Relaxed structures from a DFT study of the reaction O-H* + SiH(NMe2)3 → O-Si(NMe2)3* + H2 (first ligand exchange) on α-cristobalite SiO2(101) with 4.9 single silanols per nm²

They can include metastable forms and reference structures, such as a clean host or a free molecule. Learned potentials proposed many of the starting structures, and made any amorphous part.

A slab (C6H35N3O64Si33), relaxed in r2SCAN+rVV10 with the first 40 atoms held:
141
Lattice="12.8567 0 0 -2.0524 12.6918 0 0 0 27.5" pbc="T T F"
H 7.08 2.814 6
H 3.353 5.987 6
H -0.375 9.16 6
H 8.755 12.333 6
H 1.73 0.184 6.474
H 10.859 3.357 6.474
H 7.132 6.53 6.474
H 3.405 9.703 6.474
O 5.86 1.102 7.332
O 2.133 4.275 7.332
O 11.262 7.448 7.332
O 7.535 10.621 7.332
Si 6.589 2.542 7.355
Si 2.862 5.715 7.355
Si -0.866 8.888 7.355
Si 8.264 12.061 7.355
Si 2.254 0.295 7.843
O 9.267 0.518 7.773
Si 11.383 3.467 7.843
O 5.539 3.691 7.773
Si 7.656 6.64 7.843
O 1.812 6.864 7.773
Si 3.929 9.813 7.843
O 10.941 10.037 7.773
O 0 2.816 7.898
O 9.129 5.989 7.898
O 5.402 9.162 7.898
O 1.675 12.335 7.898
Si 5.232 0.017 8.345
O 2.383 1.84 8.29
Si 1.505 3.19 8.345
O 11.512 5.013 8.29
Si 10.634 6.363 8.345
O 7.785 8.186 8.29
Si 6.907 9.536 8.345
O 4.058 11.358 8.29
O 7.806 2.577 8.414
O 4.078 5.75 8.414
O 0.351 8.923 8.414
O 9.481 12.096 8.414
Si 1.645 8.065 8.849
Si 10.783 11.239 8.849
Si 9.106 1.72 8.854
O 10.408 2.674 8.863
Si 5.376 4.893 8.857
O 6.682 5.845 8.864
O 2.954 9.014 8.866
O -0.774 12.197 8.863
O 5.264 0.65 9.826
O 1.536 3.827 9.825
O 10.66 7 9.824
O 6.932 10.147 9.839
O 1.391 7.499 10.339
O 10.609 10.663 10.348
O 8.917 1.16 10.359
O 5.172 4.349 10.367
O 0.076 2.151 11.224
O 9.216 5.318 11.229
O 1.778 11.631 11.217
Si 4.602 0.365 11.263
Si 0.866 3.564 11.263
Si 9.993 6.742 11.265
O 5.473 8.482 11.27
Si 6.278 9.89 11.291
O 3.568 1.558 11.606
O -0.153 4.764 11.609
O 8.974 7.945 11.604
O 5.259 11.097 11.628
Si 9.384 1.354 11.898
Si 5.637 4.522 11.91
Si 1.913 7.659 11.861
Si 11.087 10.873 11.88
O 3.378 7.007 11.988
O 10.863 0.757 12.136
O 7.118 3.921 12.117
O -0.3 10.26 12.14
O 9.482 2.915 12.309
O 2.067 9.216 12.283
O -1.66 12.438 12.265
O 5.75 0.365 12.398
Si 12.412 1.12 12.368
O 2.023 3.558 12.394
Si 8.66 4.305 12.372
O 5.73 6.07 12.368
O 11.155 6.75 12.389
Si 4.885 7.447 12.377
O 7.434 9.878 12.423
Si 1.254 10.609 12.369
Si 3.34 2.686 12.747
O 8.341 0.547 12.833
O 4.609 3.682 12.838
Si -0.387 5.886 12.754
O 0.884 6.882 12.839
Si 8.794 9.063 12.769
O 10.028 10.104 12.822
Si 5.032 12.215 12.785
O -0.21 1.806 13.833
O 8.822 5.025 13.825
O 1.496 11.313 13.824
O 5.007 8.096 13.858
H 4.848 9.041 13.967
H 0.702 1.77 14.155
O 2.993 1.952 14.163
H 9.725 5.137 14.151
O -0.728 5.163 14.173
O 8.718 8.369 14.229
H 2.407 11.281 14.15
O 4.744 11.482 14.192
H 3.318 1.05 14.269
H -0.419 4.257 14.29
H 8.307 7.5 14.283
H 8.15 11.948 14.509
H 7.946 2.529 14.725
H 5.375 11.594 15.01
H 10.341 3.092 15.11
H 7.097 9.832 15.281
H 10.216 11.254 15.321
H 7.264 1.108 15.514
C 7.966 1.932 15.642
Si 7.768 12.513 15.825
N 9.303 1.446 15.936
C 10.261 2.532 16.049
C 6.614 10.101 16.219
H 11.249 2.145 16.29
H 5.673 9.549 16.293
N 6.347 11.548 16.264
C 10.347 11.618 16.341
H -1.643 12.294 16.356
H 7.601 2.571 16.456
H 9.954 3.234 16.834
N 9.15 12.295 16.798
H 7.264 9.784 17.043
H 10.586 10.757 16.978
H 4.65 11.42 17.505
C 5.641 11.885 17.504
H 7.573 0.27 17.599
C 11.301 0.102 18.153
H 12.142 0.801 18.261
H 10.389 0.634 18.431
H 6.183 11.518 18.384
H 9.405 11.978 18.871

A slab (C6H35N3O64Si33), relaxed in r2SCAN+rVV10 with the first 40 atoms held:
141
Lattice="12.8567 0 0 -2.0524 12.6918 0 0 0 27.5" pbc="T T F"
H 7.08 2.814 6
H 3.353 5.987 6
H -0.375 9.16 6
H 8.755 12.333 6
H 1.73 0.184 6.474
H 10.859 3.357 6.474
H 7.132 6.53 6.474
H 3.405 9.703 6.474
O 5.86 1.102 7.332
O 2.133 4.275 7.332
O 11.262 7.448 7.332
O 7.535 10.621 7.332
Si 6.589 2.542 7.355
Si 2.862 5.715 7.355
Si -0.866 8.888 7.355
Si 8.264 12.061 7.355
Si 2.254 0.295 7.843
O 9.267 0.518 7.773
Si 11.383 3.467 7.843
O 5.539 3.691 7.773
Si 7.656 6.64 7.843
O 1.812 6.864 7.773
Si 3.929 9.813 7.843
O 10.941 10.037 7.773
O 0 2.816 7.898
O 9.129 5.989 7.898
O 5.402 9.162 7.898
O 1.675 12.335 7.898
Si 5.232 0.017 8.345
O 2.383 1.84 8.29
Si 1.505 3.19 8.345
O 11.512 5.013 8.29
Si 10.634 6.363 8.345
O 7.785 8.186 8.29
Si 6.907 9.536 8.345
O 4.058 11.358 8.29
O 7.806 2.577 8.414
O 4.078 5.75 8.414
O 0.351 8.923 8.414
O 9.481 12.096 8.414
Si 10.775 11.238 8.848
Si 9.108 1.721 8.852
O 10.408 2.677 8.862
Si 5.377 4.892 8.854
O 6.68 5.847 8.863
Si 1.65 8.065 8.855
O 2.952 9.021 8.864
O -0.774 12.188 8.866
O 5.259 0.627 9.838
O 1.535 3.831 9.824
O 10.669 7.009 9.821
O 6.92 10.175 9.825
O 10.522 10.672 10.337
O 8.935 1.16 10.356
O 5.187 4.32 10.355
O 1.464 7.488 10.353
O 0.113 2.14 11.235
O 9.188 5.35 11.211
Si 4.607 0.409 11.296
Si 0.872 3.571 11.265
Si 9.986 6.759 11.253
O 5.447 8.539 11.256
Si 6.25 9.948 11.272
O 1.721 11.715 11.313
O 3.614 1.649 11.599
O -0.167 4.761 11.601
O 8.969 7.966 11.585
O 5.252 11.169 11.608
Si 9.408 1.388 11.89
Si 5.658 4.544 11.89
Si 1.918 7.709 11.894
Si 11.035 10.851 11.859
O -0.359 10.2 12.006
O 10.878 0.777 12.148
O 7.131 3.937 12.14
O 5.773 6.113 12.249
O 3.391 7.108 12.162
O 9.525 2.957 12.261
O 2.002 9.273 12.273
O -1.677 12.407 12.271
O 5.762 0.415 12.426
Si 12.434 1.114 12.378
O 2.027 3.607 12.399
Si 8.677 4.323 12.363
O 11.139 6.758 12.391
Si 4.939 7.489 12.387
O 7.418 9.941 12.391
Si 1.151 10.646 12.39
Si -0.396 5.891 12.739
Si 8.732 9.075 12.743
O 8.349 0.629 12.836
Si 3.358 2.753 12.753
O 0.869 6.894 12.827
O 10.001 10.075 12.836
Si 5.062 12.281 12.781
O 4.609 3.773 12.854
O -0.174 1.807 13.836
O 8.901 5.039 13.816
O 1.27 11.337 13.847
O 5.155 8.144 13.862
H 0.742 1.785 14.149
O 3.013 2.006 14.161
H 9.804 4.992 14.16
O -0.735 5.166 14.163
H 8.672 7.4 14.227
H 6.069 8.236 14.162
O 8.416 8.328 14.156
O 4.967 11.58 14.234
H 3.38 1.122 14.285
H -0.425 4.259 14.271
H -0.152 8.562 14.345
H 4.574 10.703 14.283
H 2.609 8.722 14.746
H 1.062 10.782 14.657
H -1.221 9.877 14.856
H 3.061 6.359 15.068
C -0.536 9.103 15.211
H 1.738 5.246 15.447
H -1.112 8.396 15.823
C 2.417 5.997 15.871
N 0.566 9.707 15.966
Si 2.014 8.723 16.102
H 2.923 11.344 16.309
N 1.67 7.094 16.453
H 3.051 5.493 16.615
H -0.5 11.367 16.694
H 4.532 10.898 16.874
H 0.011 5.98 17.108
C 0.062 10.508 17.077
C 3.463 10.844 17.116
N 3.015 9.473 17.27
C 0.751 6.693 17.495
H -0.617 9.932 17.721
H 0.885 10.87 17.69
H 0.213 7.561 17.883
H 4.85 8.711 18.002
H 3.303 11.421 18.037
C 3.78 8.731 18.25
H 1.266 6.215 18.341
H 3.425 7.702 18.305
H 3.68 9.181 19.246

A slab (C6H35N3O64Si33), relaxed in r2SCAN+rVV10 with the first 40 atoms held:
141
Lattice="12.8567 0 0 -2.0524 12.6918 0 0 0 27.5" pbc="T T F"
H 7.08 2.814 6
H 3.353 5.987 6
H -0.375 9.16 6
H 8.755 12.333 6
H 1.73 0.184 6.474
H 10.859 3.357 6.474
H 7.132 6.53 6.474
H 3.405 9.703 6.474
O 5.86 1.102 7.332
O 2.133 4.275 7.332
O 11.262 7.448 7.332
O 7.535 10.621 7.332
Si 6.589 2.542 7.355
Si 2.862 5.715 7.355
Si -0.866 8.888 7.355
Si 8.264 12.061 7.355
Si 2.254 0.295 7.843
O 9.267 0.518 7.773
Si 11.383 3.467 7.843
O 5.539 3.691 7.773
Si 7.656 6.64 7.843
O 1.812 6.864 7.773
Si 3.929 9.813 7.843
O 10.941 10.037 7.773
O 0 2.816 7.898
O 9.129 5.989 7.898
O 5.402 9.162 7.898
O 1.675 12.335 7.898
Si 5.232 0.017 8.345
O 2.383 1.84 8.29
Si 1.505 3.19 8.345
O 11.512 5.013 8.29
Si 10.634 6.363 8.345
O 7.785 8.186 8.29
Si 6.907 9.536 8.345
O 4.058 11.358 8.29
O 7.806 2.577 8.414
O 4.078 5.75 8.414
O 0.351 8.923 8.414
O 9.481 12.096 8.414
Si 10.775 11.238 8.848
Si 9.107 1.721 8.851
O 10.408 2.678 8.862
Si 5.377 4.891 8.855
O 6.68 5.846 8.864
Si 1.651 8.066 8.853
O 2.953 9.02 8.864
O -0.774 12.187 8.866
O 5.277 0.638 9.831
O 1.534 3.827 9.827
O 10.668 7.007 9.822
O 6.908 10.164 9.832
O 10.52 10.668 10.337
O 8.938 1.157 10.354
O 5.183 4.312 10.352
O 1.463 7.493 10.353
O 0.101 2.143 11.238
O 9.181 5.351 11.21
O 1.725 11.702 11.247
Si 4.605 0.4 11.274
Si 0.872 3.567 11.269
Si 9.982 6.757 11.254
O 5.459 8.535 11.301
Si 6.252 9.948 11.289
O 3.601 1.632 11.572
O -0.157 4.765 11.609
O 8.97 7.966 11.59
O 5.256 11.17 11.626
Si 9.406 1.386 11.888
Si 5.651 4.529 11.889
Si 1.919 7.718 11.892
Si 11.036 10.85 11.858
O -0.356 10.201 12.001
O 7.128 3.926 12.134
O 10.873 0.772 12.156
O 3.384 7.106 12.163
O 9.527 2.956 12.256
O 5.757 6.095 12.254
O 2.005 9.285 12.27
O -1.677 12.407 12.264
O 5.738 0.394 12.426
Si 12.429 1.111 12.38
O 2.027 3.587 12.403
Si 8.672 4.319 12.358
O 11.134 6.75 12.393
Si 4.932 7.475 12.415
O 7.432 9.951 12.397
Si 1.156 10.661 12.352
Si 3.356 2.722 12.742
Si -0.393 5.897 12.741
Si 8.741 9.076 12.75
O 8.34 0.634 12.83
O 4.609 3.741 12.847
O 0.863 6.912 12.825
O 10.014 10.071 12.844
Si 5.051 12.286 12.793
O -0.172 1.793 13.842
O 8.891 5.034 13.813
O 1.285 11.413 13.78
O 5.123 8.088 13.906
H 0.748 1.772 14.144
O 3.028 1.943 14.137
H 3.324 1.023 14.182
H 9.792 4.987 14.16
O -0.714 5.187 14.175
H 8.652 7.393 14.22
H 6.025 8.29 14.183
O 8.433 8.331 14.165
H -0.379 4.293 14.303
O 4.991 11.63 14.262
H 0.054 8.631 14.374
H 4.293 11.014 14.521
H 1.041 10.915 14.626
H 2.453 8.562 14.676
H -1.2 9.68 15.049
C -0.331 9.064 15.296
H 2.312 6.379 15.441
H -0.668 8.242 15.942
Si 2.274 9.096 16.036
N 0.699 9.885 15.951
H 2.239 12.043 16.253
H 3.972 12.322 16.407
C 2.351 6.37 16.531
N 3.402 10.305 16.51
H 5.501 10.474 16.552
H 3.24 5.802 16.835
H 4.876 8.834 16.801
C 3.139 11.713 16.769
H 1.467 5.833 16.898
H -0.656 11.171 16.928
N 2.404 7.726 17.043
C 4.704 9.888 17.02
C 0.145 10.469 17.175
H 0.908 11.004 17.736
H -0.279 9.694 17.827
H 3.021 11.915 17.844
H 4.773 10.028 18.107
C 2.503 7.806 18.483
H 3.405 7.295 18.848
H 2.557 8.849 18.804
H 1.638 7.344 18.978

A slab (C6H35N3O64Si33), relaxed in r2SCAN+rVV10 with the first 40 atoms held:
141
Lattice="12.8567 0 0 -2.0524 12.6918 0 0 0 27.5" pbc="T T F"
H 7.08 2.814 6
H 3.353 5.987 6
H -0.375 9.16 6
H 8.755 12.333 6
H 1.73 0.184 6.474
H 10.859 3.357 6.474
H 7.132 6.53 6.474
H 3.405 9.703 6.474
O 5.86 1.102 7.332
O 2.133 4.275 7.332
O 11.262 7.448 7.332
O 7.535 10.621 7.332
Si 6.589 2.542 7.355
Si 2.862 5.715 7.355
Si -0.866 8.888 7.355
Si 8.264 12.061 7.355
Si 2.254 0.294 7.843
O 9.266 0.518 7.774
Si 11.383 3.467 7.843
O 5.539 3.691 7.774
Si 7.656 6.64 7.843
O 1.812 6.864 7.774
Si 3.929 9.813 7.843
O 10.942 10.037 7.774
O 0 2.816 7.898
O 9.129 5.989 7.898
O 5.402 9.162 7.898
O 1.675 12.335 7.898
Si 5.232 0.017 8.345
O 2.383 1.84 8.29
Si 1.505 3.19 8.345
O 11.512 5.013 8.29
Si 10.634 6.363 8.345
O 7.785 8.186 8.29
Si 6.907 9.536 8.345
O 4.058 11.358 8.29
O 7.806 2.577 8.414
O 4.078 5.75 8.414
O 0.351 8.923 8.414
O 9.48 12.096 8.414
Si 9.106 1.721 8.853
O 10.409 2.675 8.863
Si 5.377 4.891 8.852
O 6.679 5.847 8.864
Si 1.649 8.064 8.852
O 2.953 9.018 8.865
Si 10.782 11.238 8.854
O -0.775 12.196 8.864
O 5.251 0.667 9.816
O 1.526 3.83 9.826
O 10.672 7.013 9.817
O 6.89 10.16 9.839
O 5.183 4.299 10.343
O 1.436 7.487 10.346
O 8.923 1.171 10.361
O 10.608 10.667 10.357
O 0.069 2.172 11.248
O 9.178 5.356 11.195
Si 9.976 6.767 11.243
O 1.746 11.684 11.229
Si 4.575 0.415 11.252
Si 0.854 3.589 11.266
O 5.442 8.541 11.322
Si 6.239 9.952 11.304
O 3.544 1.619 11.574
O -0.167 4.796 11.597
O 8.964 7.981 11.561
O 5.25 11.176 11.659
Si 9.386 1.394 11.897
Si 5.647 4.52 11.878
Si 1.915 7.691 11.88
Si 11.072 10.878 11.896
O 7.126 3.923 12.132
O 3.374 7.048 12.106
O 10.853 0.782 12.158
O 5.761 6.087 12.232
O -0.31 10.288 12.171
O 9.513 2.964 12.278
O 2.051 9.255 12.251
O -1.689 12.444 12.277
O 5.727 0.453 12.377
Si 12.404 1.137 12.388
O 2.01 3.606 12.4
Si 8.665 4.336 12.351
O 11.118 6.768 12.389
Si 4.907 7.45 12.401
O 7.428 9.949 12.407
Si 1.247 10.647 12.38
Si 3.33 2.73 12.734
Si -0.408 5.917 12.742
Si 8.752 9.08 12.733
O 8.323 0.635 12.842
O 4.603 3.724 12.827
O 0.852 6.925 12.833
O 10.018 10.083 12.833
Si 5.004 12.313 12.8
O 8.878 5.078 13.794
O 1.516 11.333 13.836
O -0.209 1.816 13.854
O 5.038 8.024 13.91
O 2.992 1.985 14.145
H 9.78 5.045 14.142
O 8.475 8.318 14.144
H 0.704 1.779 14.173
O -0.755 5.19 14.16
H 8.672 7.374 14.18
H 5.92 8.259 14.217
H 2.43 11.291 14.156
O 4.671 11.677 14.236
H 3.355 1.099 14.267
H -0.39 4.309 14.303
H 8.141 12.02 14.558
H 7.972 2.596 14.741
H 5.333 11.707 15.014
H 10.381 3.112 15.102
H 7.16 9.933 15.358
H 10.215 11.343 15.354
H 7.266 1.201 15.552
C 7.977 2.017 15.671
Si 7.758 12.583 15.875
N 9.305 1.522 15.986
C 10.278 2.597 16.066
H 5.629 9.643 16.206
C 6.582 10.179 16.248
H 11.258 2.207 16.337
N 6.339 11.625 16.309
C 10.343 11.689 16.381
H -1.645 12.361 16.409
H 7.614 2.678 16.469
H 9.971 3.338 16.815
N 9.146 12.363 16.842
H 10.577 10.817 17.004
H 7.142 9.825 17.123
H 4.586 11.524 17.47
C 5.588 11.961 17.52
H 7.544 0.348 17.627
C 11.293 0.156 18.203
H 12.139 0.847 18.323
H 6.081 11.568 18.418
H 10.384 0.693 18.48
H 9.386 12.025 18.915

A slab (C6H33N3O64Si33), relaxed in r2SCAN+rVV10 with the first 40 atoms held:
139
Lattice="12.8567 0 0 -2.0524 12.6918 0 0 0 27.5" pbc="T T F"
H 7.08 2.814 6
H 3.353 5.987 6
H -0.375 9.16 6
H 8.755 12.333 6
H 1.73 0.184 6.474
H 10.859 3.357 6.474
H 7.132 6.53 6.474
H 3.405 9.703 6.474
O 5.86 1.102 7.332
O 2.133 4.275 7.332
O 11.262 7.448 7.332
O 7.535 10.621 7.332
Si 6.589 2.542 7.355
Si 2.862 5.715 7.355
Si -0.866 8.888 7.355
Si 8.264 12.061 7.355
Si 2.254 0.295 7.843
O 9.267 0.518 7.773
Si 11.383 3.467 7.843
O 5.539 3.691 7.773
Si 7.656 6.64 7.843
O 1.812 6.864 7.773
Si 3.929 9.813 7.843
O 10.941 10.037 7.773
O 0 2.816 7.898
O 9.129 5.989 7.898
O 5.402 9.162 7.898
O 1.675 12.335 7.898
Si 5.232 0.017 8.345
O 2.383 1.84 8.29
Si 1.505 3.19 8.345
O 11.512 5.013 8.29
Si 10.634 6.363 8.345
O 7.785 8.186 8.29
Si 6.907 9.536 8.345
O 4.058 11.358 8.29
O 7.806 2.577 8.414
O 4.078 5.75 8.414
O 0.351 8.923 8.414
O 9.481 12.096 8.414
Si 9.107 1.721 8.85
O 10.408 2.677 8.863
Si 5.376 4.889 8.855
O 6.679 5.846 8.865
Si 1.65 8.068 8.86
O 2.957 9.017 8.863
Si 10.778 11.238 8.851
O -0.775 12.192 8.864
O 5.268 0.66 9.818
O 1.528 3.835 9.822
O 10.662 7.003 9.823
O 6.913 10.152 9.837
O 5.181 4.292 10.346
O 10.555 10.673 10.347
O 8.929 1.156 10.353
O 1.452 7.547 10.379
Si 4.584 0.391 11.247
O 0.062 2.177 11.234
O 9.152 5.369 11.22
O 1.759 11.661 11.206
Si 0.855 3.59 11.261
Si 9.968 6.769 11.253
O 5.467 8.528 11.323
Si 6.258 9.942 11.296
O 3.547 1.593 11.555
O -0.154 4.805 11.595
O 8.969 7.992 11.575
O 5.265 11.173 11.613
Si 9.393 1.393 11.886
Si 5.633 4.499 11.889
Si 1.905 7.742 11.926
Si 11.052 10.879 11.875
O -0.332 10.262 12.068
O 10.857 0.777 12.164
O 9.515 2.964 12.246
O 7.115 3.916 12.151
O 5.723 6.066 12.248
O 3.368 7.112 12.163
O -1.683 12.444 12.259
O 5.738 0.427 12.378
Si 12.41 1.139 12.378
O 2.015 3.591 12.389
Si 8.657 4.325 12.364
O 11.114 6.761 12.395
Si 4.921 7.457 12.418
O 2.014 9.294 12.374
O 7.43 9.963 12.413
Si 1.193 10.69 12.387
Si 3.32 2.691 12.724
Si -0.408 5.917 12.746
Si 8.751 9.092 12.747
O 8.327 0.638 12.833
O 4.597 3.682 12.835
O 10.016 10.097 12.843
Si 5.031 12.297 12.756
O 0.842 6.937 12.85
O -0.196 1.827 13.838
O 8.887 5.023 13.824
O 1.315 11.517 13.774
O 5.107 8.038 13.919
H 3.167 0.95 14.105
H 0.72 1.799 14.149
O 2.971 1.901 14.108
H 9.798 4.995 14.15
O -0.749 5.175 14.158
H 8.684 7.398 14.21
H 5.986 8.312 14.203
O 8.453 8.333 14.156
O 4.824 11.574 14.167
H -0.408 4.282 14.278
H 1.992 11.315 14.495
H 5.688 1.362 14.606
H 3.396 9.105 15.028
H 7.17 11.2 15.283
H 1.668 9.281 15.394
H 6.794 2.442 15.458
C 6.039 1.657 15.594
C 2.681 9.495 15.75
Si 4.475 11.604 15.761
N 2.86 10.944 15.914
H 5.187 2.101 16.127
H 7.484 9.724 16.199
C 7.02 10.714 16.249
N 6.594 0.523 16.309
N 5.602 10.606 16.548
H 0.91 11.327 16.601
H 2.82 8.96 16.697
C 1.946 11.49 16.917
H 7.555 11.299 17.012
H 2.109 12.561 17.031
C 7.058 0.868 17.637
H 7.811 1.664 17.588
H 5.629 8.85 17.713
C 5.336 9.905 17.785
H 2.075 11.011 17.897
H 4.276 9.944 18.033
H 7.513 0.003 18.12
H 6.24 1.229 18.277
H 5.891 10.344 18.627

A slab (C6H33N3O64Si33), relaxed in r2SCAN+rVV10 with the first 40 atoms held:
139
Lattice="12.8567 0 0 -2.0524 12.6918 0 0 0 27.5" pbc="T T F"
H 7.08 2.814 6
H 3.353 5.987 6
H -0.375 9.16 6
H 8.755 12.333 6
H 1.73 0.184 6.474
H 10.859 3.357 6.474
H 7.132 6.53 6.474
H 3.405 9.703 6.474
O 5.86 1.102 7.332
O 2.133 4.275 7.332
O 11.262 7.448 7.332
O 7.535 10.621 7.332
Si 6.589 2.542 7.355
Si 2.862 5.715 7.355
Si -0.866 8.888 7.355
Si 8.264 12.061 7.355
Si 2.254 0.295 7.843
O 9.267 0.518 7.773
Si 11.383 3.467 7.843
O 5.539 3.691 7.773
Si 7.656 6.64 7.843
O 1.812 6.864 7.773
Si 3.929 9.813 7.843
O 10.941 10.037 7.773
O 0 2.816 7.898
O 9.129 5.989 7.898
O 5.402 9.162 7.898
O 1.675 12.335 7.898
Si 5.232 0.017 8.345
O 2.383 1.84 8.29
Si 1.505 3.19 8.345
O 11.512 5.013 8.29
Si 10.634 6.363 8.345
O 7.785 8.186 8.29
Si 6.907 9.536 8.345
O 4.058 11.358 8.29
O 7.806 2.577 8.414
O 4.078 5.75 8.414
O 0.351 8.923 8.414
O 9.481 12.096 8.414
Si 9.109 1.722 8.849
O 10.408 2.68 8.863
Si 5.375 4.889 8.861
O 6.679 5.844 8.864
Si 1.65 8.063 8.853
O 2.953 9.02 8.865
Si 10.778 11.24 8.851
O -0.772 12.189 8.865
O 5.221 0.624 9.849
O 1.531 3.883 9.791
O 10.668 7.003 9.824
O 6.941 10.163 9.827
O 8.945 1.155 10.351
O 5.177 4.316 10.364
O 1.453 7.486 10.352
O 10.551 10.687 10.352
O 0.163 2.135 11.166
Si 0.88 3.591 11.227
O 9.172 5.353 11.217
O 5.474 8.492 11.234
Si 4.611 0.385 11.329
Si 9.986 6.752 11.256
Si 6.263 9.909 11.263
O 1.758 11.666 11.332
O -0.194 4.747 11.581
O 8.984 7.972 11.588
O 5.257 11.125 11.588
O 3.597 1.58 11.72
Si 9.432 1.386 11.878
Si 5.644 4.506 11.907
Si 1.913 7.67 11.893
Si 11.046 10.874 11.881
O 10.915 0.806 12.131
O 7.127 3.911 12.138
O 3.394 7.083 12.137
O -0.354 10.212 12.069
Si 12.471 1.157 12.345
O 9.524 2.953 12.258
O 2.063 3.662 12.313
O 5.764 6.075 12.284
O 2.006 9.227 12.306
O -1.659 12.432 12.293
O 5.805 0.381 12.423
Si 8.667 4.315 12.363
O 11.136 6.743 12.396
Si 4.941 7.458 12.371
O 7.414 9.921 12.399
Si 1.174 10.607 12.406
Si -0.405 5.863 12.737
Si 8.744 9.076 12.747
O 8.392 0.59 12.817
Si 3.311 2.751 12.81
O 0.869 6.856 12.828
O 9.995 10.099 12.841
Si 5.104 12.242 12.757
O 4.618 3.717 12.88
O -0.124 1.933 13.758
O 8.892 5.022 13.82
O 5.151 8.16 13.831
O 1.354 11.236 13.875
H 0.819 2.02 14.004
O -0.74 5.121 14.149
O 2.769 2.18 14.214
H -0.453 4.202 14.229
H 9.797 4.971 14.159
H 8.713 7.408 14.24
H 6.061 8.187 14.156
O 8.439 8.33 14.164
H 4.837 10.581 14.23
O 5.02 11.526 14.206
H 2.963 9.462 14.623
H 3.014 1.358 14.771
H 5.207 0.134 14.913
H 10.308 11.696 14.931
H 10.886 9.357 15.246
H 0.639 0.263 15.411
Si 0.903 11.277 15.45
C 2.877 9.287 15.692
C -1.803 11.977 15.684
H 2.678 8.216 15.833
N -0.742 10.993 15.761
N 3.35 0.241 15.912
C 4.8 0.502 15.851
H 4.98 1.579 15.912
H -0.438 8.93 16.028
C -1.252 9.654 16.017
H 3.847 9.504 16.161
N 1.82 10.094 16.258
H 10.531 12.07 16.646
H 5.335 0.011 16.672
H 11.09 9.612 16.986
C 2.821 0.761 17.178
H 2.915 1.851 17.188
H 1.772 0.503 17.299
C 1.632 9.87 17.677
H 1.402 8.816 17.884
H 3.377 0.368 18.039
H 0.803 10.47 18.056
H 2.533 10.13 18.249

A slab (C6H33N3O64Si33), relaxed in r2SCAN+rVV10 with the first 40 atoms held:
139
Lattice="12.8567 0 0 -2.0524 12.6918 0 0 0 27.5" pbc="T T F"
H 7.08 2.814 6
H 3.353 5.987 6
H -0.375 9.16 6
H 8.755 12.333 6
H 1.73 0.184 6.474
H 10.859 3.357 6.474
H 7.132 6.53 6.474
H 3.405 9.703 6.474
O 5.86 1.102 7.332
O 2.133 4.275 7.332
O 11.262 7.448 7.332
O 7.535 10.621 7.332
Si 6.589 2.542 7.355
Si 2.862 5.715 7.355
Si -0.866 8.888 7.355
Si 8.264 12.061 7.355
Si 2.254 0.295 7.843
O 9.267 0.518 7.773
Si 11.383 3.467 7.843
O 5.539 3.691 7.773
Si 7.656 6.64 7.843
O 1.812 6.864 7.773
Si 3.929 9.813 7.843
O 10.941 10.037 7.773
O 0 2.816 7.898
O 9.129 5.989 7.898
O 5.402 9.162 7.898
O 1.675 12.335 7.898
Si 5.232 0.017 8.345
O 2.383 1.84 8.29
Si 1.505 3.19 8.345
O 11.512 5.013 8.29
Si 10.634 6.363 8.345
O 7.785 8.186 8.29
Si 6.907 9.536 8.345
O 4.058 11.358 8.29
O 7.806 2.577 8.414
O 4.078 5.75 8.414
O 0.351 8.923 8.414
O 9.481 12.096 8.414
Si 9.107 1.721 8.85
O 10.408 2.677 8.863
Si 5.376 4.888 8.857
O 6.679 5.845 8.865
Si 1.65 8.069 8.861
O 2.958 9.016 8.862
Si 10.777 11.239 8.85
O -0.774 12.191 8.864
O 5.281 0.654 9.822
O 1.523 3.84 9.819
O 10.664 7 9.824
O 6.917 10.142 9.84
O 10.546 10.676 10.345
O 8.929 1.156 10.352
O 5.177 4.298 10.351
O 1.447 7.56 10.384
Si 4.59 0.38 11.248
O 0.052 2.182 11.229
O 9.138 5.375 11.221
O 1.763 11.651 11.19
Si 0.847 3.594 11.255
Si 9.962 6.771 11.25
O 5.462 8.525 11.333
Si 6.258 9.936 11.297
O 3.551 1.586 11.543
O -0.159 4.81 11.593
O 8.969 8.001 11.561
O 5.272 11.177 11.597
Si 9.387 1.398 11.885
Si 5.62 4.499 11.898
Si 1.892 7.753 11.935
Si 11.045 10.885 11.871
O -0.34 10.267 12.055
O 10.85 0.783 12.169
O 9.506 2.969 12.242
O 7.105 3.921 12.161
O 3.354 7.122 12.17
O 5.701 6.064 12.269
O -1.69 12.451 12.255
O 5.727 0.401 12.398
Si 12.404 1.146 12.377
O 2.013 3.591 12.376
Si 8.648 4.33 12.366
O 11.102 6.76 12.398
Si 4.907 7.461 12.431
O 2 9.303 12.396
O 7.426 9.957 12.419
Si 1.181 10.701 12.381
Si 3.309 2.68 12.711
Si -0.417 5.919 12.747
Si 8.754 9.09 12.743
O 8.316 0.647 12.831
O 4.586 3.669 12.838
O 10.011 10.103 12.841
Si 5.036 12.285 12.754
O 0.829 6.942 12.853
O -0.198 1.837 13.834
O 8.884 5.023 13.827
O 1.277 11.558 13.752
O 5.086 8.05 13.931
H 3.073 0.909 14.037
H 0.722 1.815 14.138
O 2.932 1.871 14.08
O 8.472 8.321 14.149
H 9.796 4.99 14.151
O -0.758 5.17 14.155
H 8.709 7.388 14.199
H 5.973 8.296 14.218
O 4.877 11.527 14.158
H -0.416 4.276 14.272
H 1.98 11.429 14.475
H 5.169 1.31 14.925
H 6.63 2.299 14.886
H 3.333 9.289 15.094
H 7.002 10.555 15.126
C 5.966 1.719 15.543
H 1.631 9.487 15.553
Si 4.503 11.724 15.741
C 2.662 9.727 15.833
N 2.836 11.189 15.88
N 6.682 0.658 16.227
C 6.862 10.313 16.179
H 5.508 2.415 16.256
H 7.01 9.233 16.301
H 8.499 1.725 16.42
H 0.895 11.64 16.543
N 5.538 10.704 16.616
H 2.868 9.265 16.805
H 7.652 10.818 16.754
H 4.167 0.179 16.924
C 1.932 11.8 16.855
C 7.784 1.154 17.029
H 8.319 0.328 17.496
H 7.418 1.819 17.821
H 2.049 11.363 17.856
C 5.266 10.374 17.998
H 5.327 9.29 18.163
H 4.266 10.702 18.285
H 5.981 10.853 18.683
